Relaxed point defects in CaBi2Ta2O9 (Cmc21)

Each is one defect in a periodic cell, named by the atoms that it adds and removes. Nearby atoms may have rearranged, and its site needn't be the most stable one. Unless it was free, the lattice is the bulk crystal's, which may come from another functional.

Ca in place of one Ta atom (Bi16Ca9O72Ta15, charge -3), loosely relaxed in r2SCAN:
112
Lattice="0 0 -10.9812 0 -10.8693 -5.4906 -12.5506 2.7173 -5.4906" pbc="T T T"
Ca -10.409 -6.788 -19.379
Ca -12.502 -4.034 -19.202
O -10.343 -4.816 -18.425
O -11.029 -2.401 -17.881
O -11.177 -8.093 -17.783
O -6.189 -8.101 -17.714
Ta -10.466 -4.088 -16.717
O -8.627 -3.63 -16.636
Bi -7.513 -6.943 -16.271
Bi -4.962 -9.68 -16.206
O -2.292 -8.446 -15.664
O -10.404 -5.748 -15.702
O -10.373 -0.325 -15.685
O -11.108 2.375 -15.25
O -11.056 -2.891 -15.189
O -10.98 -8.384 -15.132
O -6.266 -8.223 -15.003
O -6.258 -5.521 -15.021
O -6.271 -2.796 -14.989
O -0.167 -9.001 -14.132
O -3.911 -9.984 -14.018
O -8.647 -7.175 -13.998
O -3.895 -4.519 -13.99
O -8.666 -1.789 -13.985
Ta -2.04 -9.482 -13.898
Ta -10.487 -6.775 -13.94
Ta -2.058 -4.068 -13.916
Ta -10.507 -1.368 -13.946
Ca -12.54 -4.045 -13.745
Ca -12.535 1.418 -13.68
Bi -5.001 -6.653 -13.469
Bi -7.561 -3.938 -13.493
Bi -4.985 -1.196 -13.485
Bi -7.536 1.596 -13.504
O -10.408 -5.086 -13.009
O -2.292 -7.865 -12.87
O -2.203 -2.427 -12.928
O -10.396 0.257 -12.897
O -11.051 -2.506 -12.475
O -10.982 -7.927 -12.446
O -1.574 -5.234 -12.427
O -6.244 -8.106 -12.253
O -6.244 -5.323 -12.282
O -6.289 -2.638 -12.263
O -6.244 0.047 -12.23
O -0.021 -1.839 -11.453
O -0.038 -7.21 -11.36
O -8.66 -3.615 -11.302
O -8.654 1.778 -11.259
Ta -2.062 -6.813 -11.166
O -3.897 -6.34 -11.209
Ta -10.487 -4.11 -11.201
Ta -2.021 -1.382 -11.173
O -3.862 -0.95 -11.249
Ta -10.504 1.374 -11.199
Ca -0.003 -9.545 -10.981
Ca -0.01 -4.127 -10.966
Ca -12.53 -1.43 -10.973
Ca -12.466 -6.839 -10.911
Bi -4.968 -9.671 -10.789
Bi -5.006 -4.205 -10.759
Bi -7.552 -1.482 -10.781
Bi -7.6 -6.966 -10.576
O -10.317 -5.751 -10.389
O -2.171 -3.015 -10.169
O -10.427 -0.322 -10.163
O -2.19 -8.44 -10.139
O -1.569 -5.637 -9.678
O -10.999 -2.936 -9.707
O -1.553 -0.226 -9.688
O -6.143 -8.262 -9.537
O -6.251 -5.474 -9.513
O -6.314 -2.786 -9.528
O -6.289 -0.075 -9.504
O -0.007 -9.092 -8.639
O -0.022 -3.615 -8.63
O -3.864 -9.959 -8.462
O -8.261 -7.232 -8.478
O -3.886 -4.473 -8.478
O -8.669 -1.799 -8.467
Ta -2.037 -9.506 -8.411
Ta -2.044 -4.057 -8.419
Ta -10.496 -1.336 -8.442
Ca -12.53 1.372 -8.266
Bi -4.982 -6.622 -8.002
Bi -7.583 -3.926 -7.986
Bi -4.993 -1.21 -8.007
Bi -7.541 1.531 -7.983
O -10.384 0.322 -7.48
O -2.18 -7.853 -7.426
O -2.185 -2.411 -7.425
O -1.546 -5.217 -6.947
O -1.596 0.205 -6.921
O -6.264 -5.358 -6.76
O -6.29 -2.644 -6.761
O -6.273 0.067 -6.78
O -0.026 -7.226 -5.883
O -3.873 -6.326 -5.785
O -0.067 -1.869 -5.803
O -3.904 -0.994 -5.766
Ta -2.051 -6.832 -5.678
Ta -2.054 -1.407 -5.674
Ta -10.501 1.33 -5.69
O -8.649 1.763 -5.726
Bi -4.987 -4.215 -5.25
Bi -7.547 -1.507 -5.235
O -2.238 -3.043 -4.667
O -1.556 -5.665 -4.195
O -1.57 -0.215 -4.195
O -6.22 -0.092 -4.053
O -0.036 -3.674 -3.137
O -1.516 0.216 -1.439

Ca in place of one Ta atom (Bi16Ca9O72Ta15, charge -2, atomic moments summing to 0.9 μB), loosely relaxed in r2SCAN:
112
Lattice="0 0 -10.9812 0 -10.8693 -5.4906 -12.5506 2.7173 -5.4906" pbc="T T T"
Ca -10.439 -6.798 -19.393
Ca -12.498 -4.029 -19.207
O -10.322 -4.837 -18.421
O -11.031 -2.412 -17.897
O -11.183 -8.094 -17.79
O -6.136 -8.069 -17.69
Ta -10.473 -4.093 -16.719
O -8.635 -3.608 -16.63
Bi -7.489 -6.933 -16.23
Bi -4.913 -9.671 -16.129
O -2.32 -8.44 -15.665
O -10.397 -5.744 -15.698
O -10.376 -0.328 -15.697
O -11.124 2.374 -15.265
O -11.066 -2.891 -15.198
O -10.942 -8.388 -15.147
O -6.249 -8.222 -14.973
O -6.259 -5.505 -15.008
O -6.273 -2.766 -14.983
O -0.174 -8.996 -14.151
O -3.919 -9.981 -14.022
O -8.635 -7.177 -13.988
O -3.902 -4.515 -13.985
O -8.672 -1.789 -13.995
Ta -10.52 -1.371 -13.955
Ta -2.035 -9.479 -13.897
Ta -10.479 -6.777 -13.943
Ta -2.059 -4.068 -13.92
Ca -12.544 -4.049 -13.752
Ca -12.545 1.416 -13.692
Bi -7.572 -3.914 -13.474
Bi -4.978 -1.219 -13.486
Bi -4.988 -6.626 -13.45
Bi -7.387 1.58 -13.442
O -10.403 -5.089 -13.007
O -2.297 -7.865 -12.873
O -2.218 -2.424 -12.937
O -10.41 0.253 -12.914
O -10.984 -7.932 -12.457
O -11.057 -2.51 -12.485
O -1.575 -5.235 -12.435
O -6.271 -5.334 -12.255
O -6.255 0.081 -12.251
O -6.246 -8.103 -12.234
O -6.289 -2.614 -12.249
O -0.033 -1.837 -11.461
O -0.038 -7.213 -11.366
O -8.664 -3.596 -11.302
O -3.88 -0.94 -11.277
O -8.625 1.74 -11.339
Ta -2.063 -6.812 -11.169
O -3.901 -6.337 -11.212
Ta -10.492 -4.113 -11.205
Ta -2.028 -1.382 -11.183
Ta -10.496 1.371 -11.222
Ca 0.001 -9.548 -10.981
Ca -0.013 -4.126 -10.981
Ca -12.531 -1.431 -10.982
Ca -12.472 -6.846 -10.931
Bi -4.943 -9.681 -10.776
Bi -7.547 -6.994 -10.656
Bi -5.022 -4.209 -10.735
Bi -7.596 -1.504 -10.73
O -10.302 -5.749 -10.387
O -2.185 -3.01 -10.173
O -10.42 -0.32 -10.172
O -2.188 -8.437 -10.142
O -1.577 -5.634 -9.684
O -11.004 -2.934 -9.715
O -1.57 -0.221 -9.7
O -6.115 -8.25 -9.519
O -6.272 -5.493 -9.487
O -6.329 -2.799 -9.507
O -6.281 -0.087 -9.504
O -0.003 -9.102 -8.64
O -0.03 -3.613 -8.642
O -3.865 -9.972 -8.489
O -8.302 -7.403 -8.471
O -3.895 -4.458 -8.478
O -8.672 -1.798 -8.487
Ta -10.509 -1.334 -8.451
Ta -2.039 -9.507 -8.417
Ta -2.039 -4.051 -8.425
Ca -12.522 1.381 -8.277
Bi -4.927 -6.58 -7.983
Bi -7.593 -3.919 -7.965
Bi -4.999 -1.225 -7.986
Bi -7.542 1.516 -7.972
O -10.387 0.317 -7.483
O -2.182 -7.857 -7.426
O -2.186 -2.409 -7.425
O -1.547 -5.219 -6.958
O -1.599 0.206 -6.927
O -6.304 -2.638 -6.751
O -6.268 0.068 -6.763
O -6.266 -5.354 -6.749
O -0.027 -7.229 -5.882
O -3.866 -6.299 -5.792
O -0.06 -1.867 -5.806
Ta -2.049 -6.828 -5.678
Ta -2.049 -1.408 -5.674
O -3.907 -0.991 -5.746
Ta -10.505 1.328 -5.697
O -8.65 1.766 -5.747
Bi -4.99 -4.196 -5.242
Bi -7.585 -1.511 -5.224
O -2.24 -3.043 -4.671
O -1.555 -5.663 -4.198
O -1.562 -0.214 -4.203
O -6.278 -0.039 -4.002
O -0.037 -3.67 -3.141
O -1.523 0.216 -1.447

Ca in place of one Bi atom (Bi15Ca9O72Ta16, charge -1), loosely relaxed in r2SCAN:
112
Lattice="0 0 -10.9812 0 -10.8693 -5.4906 -12.5506 2.7173 -5.4906" pbc="T T T"
O -11.01 -8.349 -20.675
O -12.547 -6.363 -19.608
Ta -10.475 -6.79 -19.417
O -10.387 -5.143 -18.402
O -11 -7.946 -17.929
O -10.998 -2.513 -17.928
O -6.287 -8.078 -17.734
Ta -10.493 -4.093 -16.673
O -8.666 -3.672 -16.71
Ca -12.549 -1.386 -16.476
Bi -7.56 -6.94 -16.253
Bi -5.003 -9.65 -16.247
O -2.156 -8.438 -15.647
O -10.396 -5.724 -15.649
O -10.375 -0.273 -15.645
O -11.002 -8.351 -15.186
O -11.001 -2.916 -15.191
O -6.283 -8.211 -15.013
O -6.292 -5.506 -15.001
O -6.273 -2.799 -15.015
O -12.543 -0.939 -14.117
O -3.88 -9.935 -13.991
O -8.667 -7.202 -13.958
O -3.892 -4.474 -13.991
O -8.664 -1.773 -13.988
Ta -2.049 -9.498 -13.924
Ta -10.501 -6.783 -13.923
Ta -2.063 -4.067 -13.923
Ta -10.494 -1.345 -13.925
Ca -0.003 -6.762 -13.73
Ca -12.549 1.386 -13.732
Bi -5.046 -6.684 -13.469
Bi -7.555 -3.942 -13.505
Bi -4.994 -1.213 -13.508
Bi -7.518 1.517 -13.548
O -2.168 -7.861 -12.903
O -10.387 -5.139 -12.911
O -2.162 -2.423 -12.91
O -10.389 0.29 -12.903
O -11.021 -7.943 -12.443
O -1.559 -5.228 -12.434
O -11 -2.51 -12.438
O -6.244 -8.138 -12.278
O -6.327 -5.38 -12.256
O -6.287 -2.645 -12.27
O -6.26 0.074 -12.273
O -0.008 -7.213 -11.365
O -12.539 -4.499 -11.358
O -0.002 -1.779 -11.369
Ta -2.061 -6.808 -11.177
O -3.9 -6.389 -11.224
Ta -10.495 -4.092 -11.179
O -8.666 -3.644 -11.246
Ta -2.049 -1.374 -11.181
O -3.88 -0.932 -11.25
Ta -10.491 1.346 -11.181
O -8.666 1.774 -11.221
Ca 0.001 -9.542 -10.985
Bi -5.035 -9.61 -10.757
Bi -5.049 -4.246 -10.754
Bi -7.556 -1.489 -10.762
Ca -7.596 -6.941 -10.744
O -10.333 -5.737 -10.176
O -2.154 -3.002 -10.157
O -10.398 -0.288 -10.157
O -2.171 -8.435 -10.149
O -1.555 -5.635 -9.695
O -10.996 -2.927 -9.692
O -1.548 -0.201 -9.696
O -6.309 -5.455 -9.471
O -6.289 -2.766 -9.529
O -6.27 -0.062 -9.524
O -6.191 -8.255 -9.437
O -0.001 -9.082 -8.623
O -12.549 -0.942 -8.615
O -3.871 -9.961 -8.47
O -8.661 -7.222 -8.476
O -3.885 -4.471 -8.482
O -8.664 -1.765 -8.509
Ta -2.053 -9.503 -8.427
Ta -2.061 -4.064 -8.433
Ta -10.493 -1.345 -8.432
Ca 0 -6.758 -8.238
Bi -5.058 -6.674 -8.067
Bi -7.53 -3.964 -8.04
Bi -5 -1.214 -8.003
Bi -7.55 1.517 -7.988
O -2.162 -7.862 -7.41
O -2.148 -2.423 -7.42
O -10.388 0.291 -7.412
O -1.545 -5.231 -6.946
O -1.543 0.21 -6.948
O -6.299 -5.388 -6.755
O -6.27 -2.673 -6.785
O -6.292 0.038 -6.764
O 0.001 -1.777 -5.878
O -3.883 -0.961 -5.772
O -8.686 1.842 -5.772
Ta -2.064 -6.804 -5.689
O -3.886 -6.379 -5.713
Ta -2.055 -1.373 -5.691
Ta -10.488 1.356 -5.691
Ca -0.001 -9.541 -5.489
Ca 0.001 -4.104 -5.491
Bi -5.001 -4.249 -5.262
Bi -7.54 -1.524 -5.276
O -2.155 -3.002 -4.666
O -1.546 -5.632 -4.204
O -1.547 -0.198 -4.208
O -6.278 -0.089 -4.042
Ca 0 -1.333 -2.752
O -1.535 0.207 -1.455

Ta in place of one O atom (Bi16Ca8O71Ta17, charge +1), loosely relaxed in r2SCAN:
112
Lattice="0 0 -10.9812 0 -10.8693 -5.4906 -12.5506 2.7173 -5.4906" pbc="T T T"
O -10.826 -8.341 -20.642
O -12.544 -6.425 -19.536
Ta -10.095 -6.842 -19.404
Ca -12.496 -4.12 -19.22
O -10.272 -5.193 -18.371
O -6.503 -8.073 -17.863
O -10.833 -7.957 -17.911
O -11.005 -2.536 -17.946
O -12.52 -4.493 -16.866
O -12.543 0.932 -16.778
Ta -10.481 -4.111 -16.674
O -8.684 -3.555 -16.732
Ca -12.494 -6.818 -16.554
Bi -4.952 -9.646 -16.239
Bi -7.755 -7.028 -16.072
O -2.143 -8.436 -15.636
O -10.337 -5.717 -15.615
O -10.371 -0.313 -15.634
O -11.025 -8.373 -15.16
O -10.999 -2.922 -15.177
O -6.331 -5.562 -15.071
O -6.3 -8.23 -14.998
O -6.251 -2.792 -15.016
O -3.91 -4.482 -14.157
O -12.518 -6.389 -14.142
O -3.85 -9.939 -14.046
O -8.71 -7.28 -13.985
Ta -1.989 -9.502 -13.894
Ta -10.555 -6.784 -13.886
Ta -2.098 -4.058 -13.913
O -8.656 -1.783 -13.937
Ta -10.482 -1.39 -13.913
Ca -12.533 -4.062 -13.747
Ca -12.466 1.469 -13.736
Bi -5.06 -6.728 -13.521
Bi -7.544 -3.916 -13.516
Bi -4.986 -1.131 -13.52
Bi -8.012 1.446 -13.396
O -2.163 -7.862 -12.891
O -10.394 -5.155 -12.878
O -2.188 -2.437 -12.868
O -10.381 0.271 -12.903
O -11.004 -7.928 -12.382
O -6.21 -5.312 -12.382
O -1.616 -5.233 -12.434
O -11.028 -2.526 -12.43
O -6.303 -8.127 -12.298
O -6.26 -2.645 -12.267
O -6.218 0.027 -12.169
O -12.54 -4.513 -11.34
O -8.653 -3.62 -11.278
Ta -2.073 -6.82 -11.179
Ta -10.449 -4.071 -11.164
O -3.858 -0.864 -11.156
O -3.909 -6.435 -11.136
Ta -2.061 -1.366 -11.141
Ta -10.57 1.329 -11.139
O -8.672 1.619 -11.143
Ca -0.011 -4.155 -10.996
Bi -8.068 -6.946 -10.942
Ca -12.483 -6.841 -10.87
Bi -5.133 -4.239 -10.778
Bi -7.467 -1.377 -10.848
Bi -5.145 -9.471 -10.719
O -10.478 -0.329 -10.159
O -2.125 -8.443 -10.136
O -10.35 -5.695 -10.123
O -2.202 -3.008 -10.137
O -1.521 -5.643 -9.698
O -6.622 -5.44 -9.687
O -10.967 -2.925 -9.667
O -1.511 -0.215 -9.672
O -6.563 -8.166 -9.566
O -6.289 -2.709 -9.528
O -6.229 -0.035 -9.488
O -0.008 -3.629 -8.621
O -3.827 -4.657 -8.462
O -3.862 -9.863 -8.37
Ta -2.014 -9.563 -8.441
Ta -1.978 -4.041 -8.429
O -8.673 -1.539 -8.372
Ta -10.56 -1.322 -8.424
Ta -7.099 -6.658 -8.19
Bi -4.215 -6.77 -8.134
Bi -7.759 -3.567 -8.021
Bi -4.947 -1.163 -7.987
Bi -7.553 1.392 -8.029
O -2.056 -7.866 -7.438
O -2.21 -2.441 -7.401
O -10.498 0.325 -7.425
O -6.589 -5.366 -6.892
O -1.498 -5.231 -6.95
O -1.554 0.192 -6.918
O -6.291 -2.597 -6.759
O -6.257 0.089 -6.741
O -3.828 -6.445 -5.998
O 0 -1.761 -5.918
O -8.677 1.707 -5.832
Ta -1.936 -6.827 -5.651
Ta -2.099 -1.368 -5.692
O -3.895 -0.918 -5.75
Ta -10.527 1.295 -5.676
Ca -0.012 -4.088 -5.484
Bi -5.106 -4.249 -5.284
Bi -7.518 -1.427 -5.233
O -2.132 -2.992 -4.66
O -1.553 -5.648 -4.192
O -1.547 -0.221 -4.184
O -6.241 -0.055 -4.022
O -0.043 -3.669 -3.102
Ca -0.03 -1.345 -2.714
O -1.494 0.189 -1.437

Ta in place of one O atom (Bi16Ca8O71Ta17, charge +3), loosely relaxed in r2SCAN:
112
Lattice="0 0 -10.9812 0 -10.8693 -5.4906 -12.5506 2.7173 -5.4906" pbc="T T T"
O -10.934 -8.345 -20.66
O -12.454 -6.337 -19.602
Ta -10.59 -6.719 -19.428
O -10.243 -5.157 -18.398
O -10.802 -7.913 -17.941
O -11.004 -2.52 -17.934
O -6.582 -8.133 -17.801
O -12.491 -4.499 -16.876
O -8.684 -3.545 -16.77
Ta -10.499 -4.089 -16.64
Ca -12.513 -6.84 -16.484
Bi -5.023 -9.636 -16.22
Bi -7.793 -7.047 -15.994
O -10.398 -0.316 -15.656
O -2.131 -8.401 -15.584
O -10.304 -5.708 -15.622
O -10.978 -8.348 -15.193
O -10.959 -2.921 -15.155
O -6.369 -5.567 -15.025
O -6.25 -2.801 -15.026
O -6.308 -8.239 -14.942
O -12.491 -6.395 -14.137
O -3.937 -4.471 -14.138
O -3.922 -9.893 -13.994
Ta -2.113 -9.517 -13.918
O -8.687 -7.272 -13.934
Ta -10.545 -6.774 -13.882
Ta -2.129 -4.048 -13.929
O -8.613 -1.626 -13.917
Ta -10.478 -1.341 -13.916
Ca -0.019 -6.692 -13.724
Ca -12.532 -4.054 -13.741
Ca -12.531 1.401 -13.74
Bi -5.111 -6.731 -13.454
Bi -7.535 -3.913 -13.498
Bi -4.926 -1.24 -13.497
Bi -7.663 1.08 -13.539
O -2.121 -7.883 -12.886
O -10.387 -5.13 -12.888
O -2.235 -2.437 -12.874
O -10.411 0.307 -12.92
O -1.619 -5.243 -12.456
O -11.007 -7.93 -12.398
O -11.001 -2.494 -12.433
O -6.257 -5.291 -12.35
O -6.259 0.042 -12.269
O -6.341 -8.109 -12.197
O -6.253 -2.619 -12.249
O -12.545 0.986 -11.401
O -12.519 -4.456 -11.31
O -0.018 -1.781 -11.322
Ta -2.062 -6.812 -11.192
Ta -10.46 -4.026 -11.187
O -8.641 -3.589 -11.238
Ta -2.072 -1.351 -11.175
O -3.89 -0.851 -11.242
Ta -10.495 1.316 -11.15
O -3.903 -6.449 -11.131
O -8.639 1.569 -11.104
Ca -0.019 -4.125 -11.017
Bi -8.124 -6.929 -10.82
Bi -5.139 -4.213 -10.771
Bi -7.545 -1.44 -10.774
Bi -5.097 -9.557 -10.735
O -10.331 -5.704 -10.191
O -10.485 -0.328 -10.161
O -2.09 -8.43 -10.124
O -2.185 -2.969 -10.142
O -1.498 -5.609 -9.735
O -10.966 -2.922 -9.663
O -1.534 -0.151 -9.699
O -6.568 -5.486 -9.648
O -6.316 -2.738 -9.51
O -6.243 -0.068 -9.512
O -6.459 -8.314 -9.41
O 0.001 -3.633 -8.631
Ta -2.023 -9.571 -8.451
O -3.856 -4.521 -8.507
O -3.861 -9.905 -8.435
Ta -1.973 -4.016 -8.447
O -8.669 -1.614 -8.429
Ta -10.565 -1.317 -8.418
Bi -3.996 -6.686 -8.297
Ta -6.777 -6.744 -8.118
Bi -7.791 -3.647 -8.02
Bi -5.005 -1.238 -7.988
Bi -7.58 1.426 -7.942
O -2.171 -2.418 -7.415
O -10.459 0.328 -7.427
O -1.95 -7.998 -7.32
O -1.508 -5.244 -6.985
O -1.509 0.222 -6.971
O -6.602 -5.403 -6.811
O -6.308 -2.64 -6.78
O -6.265 0.05 -6.726
O -3.8 -6.439 -6.054
O -3.871 -0.869 -5.752
O -8.701 1.736 -5.759
Ta -1.952 -6.805 -5.654
Ta -2.066 -1.355 -5.702
Ta -10.561 1.305 -5.676
Ca -0.033 -9.519 -5.541
Ca -0.018 -4.069 -5.493
Bi -5.113 -4.307 -5.28
Bi -7.545 -1.496 -5.266
O -2.14 -2.967 -4.66
O -1.573 -5.607 -4.206
O -1.511 -0.203 -4.213
O -6.273 -0.083 -3.975
O -0.04 -3.679 -3.085
Ca -0.003 -1.346 -2.763
O -1.49 0.138 -1.484

Ta in place of one O atom (Bi16Ca8O71Ta17, charge +5), loosely relaxed in r2SCAN:
112
Lattice="0 0 -10.9812 0 -10.8693 -5.4906 -12.5506 2.7173 -5.4906" pbc="T T T"
O -10.829 -8.306 -20.623
O -12.492 -6.305 -19.57
Ta -10.683 -6.679 -19.407
O -10.282 -5.138 -18.359
O -6.572 -8.157 -17.927
O -10.846 -7.902 -17.919
O -11.006 -2.507 -17.913
O -12.505 -4.479 -16.841
O -8.68 -3.536 -16.756
Ta -10.507 -4.08 -16.621
Ca -12.528 -6.822 -16.461
Bi -4.982 -9.676 -16.26
Bi -7.772 -7.042 -16.003
O -2.152 -8.415 -15.594
O -10.299 -5.691 -15.589
O -10.363 -0.273 -15.609
O -10.951 -8.336 -15.169
O -10.962 -2.896 -15.139
O -6.29 -8.262 -15.027
O -6.343 -5.555 -15.05
O -6.248 -2.776 -15.031
O -12.501 -6.381 -14.101
O -3.95 -4.482 -14.059
O -3.951 -9.905 -13.995
Ta -2.15 -9.513 -13.903
O -8.642 -7.225 -13.863
Ta -10.549 -6.773 -13.869
Ta -2.132 -4.031 -13.902
O -8.602 -1.648 -13.894
Ta -10.477 -1.354 -13.885
Ca -0.034 -6.64 -13.693
Ca -12.52 -4.043 -13.717
Ca -12.516 1.403 -13.748
Bi -5.021 -6.688 -13.582
Bi -7.547 -3.895 -13.542
Bi -4.938 -1.258 -13.502
Bi -7.723 1.059 -13.458
O -2.149 -7.867 -12.887
O -10.407 0.306 -12.894
O -10.381 -5.153 -12.84
O -2.206 -2.419 -12.849
O -6.292 -8.149 -12.363
O -11.008 -7.925 -12.387
O -6.303 -5.412 -12.357
O -1.618 -5.22 -12.424
O -10.979 -2.508 -12.403
O -6.231 -2.685 -12.263
O -6.275 -0.006 -12.252
Bi -7.803 -7.013 -11.331
O -12.526 -4.485 -11.287
O -8.622 -3.626 -11.252
O 0 -1.734 -11.266
Ta -2.073 -6.801 -11.186
O -3.893 -0.878 -11.206
O -3.913 -6.423 -11.124
Ta -10.434 -4.061 -11.144
Ta -2.062 -1.352 -11.144
Ta -10.504 1.329 -11.141
O -8.635 1.583 -11.139
Ca -0.011 -4.1 -10.99
Bi -5.028 -9.698 -10.76
Bi -5.114 -4.257 -10.785
Bi -7.54 -1.496 -10.796
O -2.133 -8.418 -10.116
O -10.235 -5.707 -10.097
O -2.18 -2.969 -10.11
O -10.491 -0.303 -10.137
O -1.553 -5.636 -9.676
O -6.533 -5.502 -9.667
O -1.531 -0.135 -9.676
O -6.855 -8.147 -9.559
O -10.949 -2.926 -9.646
O -6.299 -2.762 -9.504
O -6.222 -0.101 -9.524
O -0.001 -3.642 -8.593
O -3.881 -9.875 -8.453
Ta -2.028 -9.572 -8.451
O -3.85 -4.568 -8.467
Ta -1.973 -4.014 -8.417
O -8.657 -1.601 -8.409
Ta -10.568 -1.316 -8.404
Ta -6.832 -6.717 -8.208
Bi -3.956 -6.719 -8.23
Bi -7.543 1.297 -8.092
Bi -7.814 -3.645 -7.997
Bi -4.998 -1.291 -8.043
O -2.018 -7.91 -7.388
O -2.209 -2.411 -7.382
O -10.502 0.312 -7.4
O -1.521 0.236 -6.962
O -1.516 -5.232 -6.947
O -6.551 -5.421 -6.826
O -6.304 -2.652 -6.773
O -6.248 0.025 -6.767
O -3.823 -6.452 -6.037
O -0.011 -1.716 -5.889
O -8.674 1.718 -5.93
Ta -2.053 -1.344 -5.69
O -3.866 -0.767 -5.69
Ta -10.51 1.328 -5.67
Ta -1.945 -6.802 -5.63
Ca -0.036 -9.544 -5.54
Ca -0.007 -4.069 -5.48
Bi -5.127 -4.281 -5.334
Bi -7.567 -1.494 -5.266
O -2.18 -2.939 -4.632
O -1.612 -5.605 -4.186
O -1.502 -0.184 -4.194
O -6.286 -0.038 -3.959
O -0.051 -3.696 -3.091
Ca -0.002 -1.348 -2.731
O -1.53 0.177 -1.454

Ta in place of one O atom (Bi16Ca8O71Ta17, charge +7), loosely relaxed in r2SCAN:
112
Lattice="0 0 -10.9812 0 -10.8693 -5.4906 -12.5506 2.7173 -5.4906" pbc="T T T"
O -11.072 -8.394 -20.715
Ta -10.532 -6.919 -19.508
O -12.414 -6.331 -19.521
O -6.523 -7.991 -18.442
O -9.305 -5.746 -18.436
O -10.865 -2.655 -18.026
O -10.968 -7.982 -17.949
O -12.326 -4.55 -16.965
O -8.626 -3.472 -16.744
Ta -10.439 -4.052 -16.553
Ca -12.536 -6.829 -16.55
Ca -12.533 -1.418 -16.527
Bi -4.878 -9.681 -16.146
Bi -7.738 -6.944 -15.815
O -10.395 -0.318 -15.657
O -2.109 -8.441 -15.642
O -10.171 -5.718 -15.612
O -10.924 -8.322 -15.183
O -10.931 -2.948 -15.144
O -6.205 -2.693 -14.984
O -6.271 -8.258 -14.948
O -6.345 -5.481 -14.946
O -12.498 -6.326 -14.13
O -3.861 -9.921 -14.023
O -3.947 -4.53 -13.985
Ta -2.024 -9.515 -13.921
Ta -10.599 -6.753 -13.891
Ta -2.139 -4.047 -13.891
O -8.594 -1.595 -13.919
Ta -10.482 -1.317 -13.887
O -8.62 -7.159 -13.778
Ca -0.033 -6.684 -13.768
Ca -12.546 -4 -13.711
Bi -4.997 -6.677 -13.455
Bi -7.509 -3.814 -13.505
Bi -4.896 -1.164 -13.432
Bi -7.768 1.082 -13.403
O -2.089 -7.87 -12.918
O -10.384 -5.153 -12.852
O -2.243 -2.416 -12.877
O -10.412 0.315 -12.918
O -10.997 -7.933 -12.422
O -1.553 -5.245 -12.45
O -10.969 -2.509 -12.443
O -6.355 -5.398 -12.277
O -6.331 -8.127 -12.205
O -6.149 -2.664 -12.216
O -6.255 0.073 -12.207
Bi -7.958 -6.941 -11.456
O -0.041 -1.804 -11.369
O -8.626 1.658 -11.293
Ta -2.062 -6.806 -11.218
O -3.883 -6.449 -11.213
Ta -10.425 -4.051 -11.171
O -8.61 -3.642 -11.236
Ta -2.029 -1.374 -11.158
O -3.863 -0.819 -11.246
Ta -10.496 1.352 -11.155
Bi -4.848 -9.743 -10.813
Bi -7.458 -1.468 -10.789
Bi -5.144 -4.324 -10.699
O -2.068 -8.426 -10.182
O -10.435 -0.293 -10.167
O -10.37 -5.665 -10.095
O -2.246 -2.968 -10.107
O -1.488 -5.647 -9.743
O -10.978 -2.89 -9.713
O -1.501 -0.162 -9.706
O -6.56 -5.855 -9.579
O -6.256 -2.795 -9.488
O -6.162 -0.121 -9.495
O -8.675 -7.653 -8.986
O -0.003 -3.695 -8.628
O -3.857 -9.836 -8.512
Ta -2.008 -9.554 -8.476
O -3.831 -4.753 -8.484
Ta -10.575 -1.322 -8.459
Ta -2.003 -4.082 -8.447
O -8.613 -1.499 -8.42
Ca -0.02 -1.362 -8.25
Bi -4.214 -6.863 -8.002
Ta -7.457 -6.426 -8.036
Bi -4.883 -1.284 -8.021
Bi -7.476 1.266 -8.024
Bi -7.783 -3.432 -7.923
O -2.178 -7.795 -7.507
O -2.205 -2.477 -7.378
O -10.509 0.287 -7.43
O -1.53 0.182 -6.978
O -1.533 -5.236 -6.95
O -6.486 -5.399 -6.756
O -6.138 0.051 -6.788
O -6.225 -2.583 -6.72
O -0.018 -7.197 -5.867
O -3.879 -6.468 -5.929
O -0.009 -1.76 -5.852
O -8.695 1.72 -5.892
Ta -2.012 -1.398 -5.692
O -3.846 -0.806 -5.72
Ta -10.527 1.282 -5.722
Ta -1.945 -6.801 -5.636
Ca 0.001 -9.533 -5.509
Ca -0.009 -4.101 -5.497
Bi -5.112 -4.23 -5.266
Bi -7.495 -1.385 -5.188
O -2.181 -2.971 -4.616
O -1.622 -5.61 -4.202
O -1.513 -0.178 -4.217
O -6.242 0.133 -3.994
O -0.024 -3.714 -3.078
Ca -0.021 -1.364 -2.77
O -1.516 0.221 -1.482
